Relaxed crystal structures

Zn4NiO5 (P1), relaxed in r2SCAN+U:
{"group": "P1", "cell": {"a": 4.559, "b": 5.541, "c": 5.548, "alpha": 80.12, "beta": 66.75, "gamma": 66.34}, "sites": [["Zn", "1a", 0, 0, 0], ["Zn", "1a", 0.2011, 0.3961, 0.2011], ["Zn", "1a", 0.5922, 0.2024, 0.6019], ["Zn", "1a", 0.7964, 0.6014, 0.7945], ["Ni", "1a", 0.4085, 0.7997, 0.3899], ["O", "1a", 0.038, 0.0995, 0.3096], ["O", "1a", 0.2415, 0.5058, 0.5027], ["O", "1a", 0.4378, 0.9018, 0.7016], ["O", "1a", 0.6442, 0.299, 0.9044], ["O", "1a", 0.8579, 0.6942, 0.0936]]}

Mg4NiO5 (I4/mmm), relaxed in r2SCAN+U:
{"group": "I4/mmm", "cell": {"a": 2.973, "c": 20.979}, "sites": [["Ni", "2a", 0, 0, 0], ["Mg", "4e", 0, 0, 0.2], ["Mg", "4e", 0, 0, 0.4011], ["O", "2b", 0, 0, 0.5], ["O", "4e", 0, 0, 0.1], ["O", "4e", 0, 0, 0.3002]]}

NiPd4O5 (P42/m), relaxed in r2SCAN+U:
{"group": "P4_2/m", "cell": {"a": 6.738, "c": 5.358}, "sites": [["Ni", "2d", 0.5, 0, 0], ["Pd", "4j", 0.1088, 0.1975, 0], ["Pd", "4j", 0.3019, 0.6009, 0], ["O", "2e", 0, 0, 0.25], ["O", "8k", 0.4001, 0.8016, 0.2474]]}

NiPd3O4 (Fmmm), relaxed in r2SCAN+U:
{"group": "Fmmm", "cell": {"a": 5.964, "b": 6.091, "c": 10.69}, "sites": [["Ni", "4a", 0, 0, 0], ["Pd", "4b", 0, 0, 0.5], ["Pd", "8f", 0.25, 0.25, 0.25], ["O", "16m", 0, 0.2467, 0.1218]]}

NiPd4O5 (Cccm), relaxed in r2SCAN+U:
{"group": "Cccm", "cell": {"a": 21.415, "b": 4.247, "c": 5.352}, "sites": [["Ni", "4e", 0.25, 0.25, 0], ["Pd", "8l", 0.0512, 0.2503, 0], ["Pd", "8l", 0.1528, 0.7532, 0], ["O", "4a", 0, 0, 0.25], ["O", "8g", 0.3978, 0, 0.25], ["O", "8g", 0.2025, 0, 0.25]]}

NiPd4O5 (Ama2), relaxed in r2SCAN+U:
{"group": "Ama2", "cell": {"a": 5.355, "b": 21.391, "c": 4.248}, "sites": [["Ni", "4b", 0.25, 0.0493, 0.25], ["Pd", "4b", 0.25, 0.1468, 0.7642], ["Pd", "4b", 0.25, 0.2499, 0.2649], ["Pd", "4b", 0.25, 0.3508, 0.7681], ["Pd", "4b", 0.25, 0.4525, 0.2535], ["O", "4a", 0, 0, 0.0075], ["O", "8c", 0.0045, 0.0975, 0.5057], ["O", "8c", 0.0009, 0.1989, 0.0157]]}
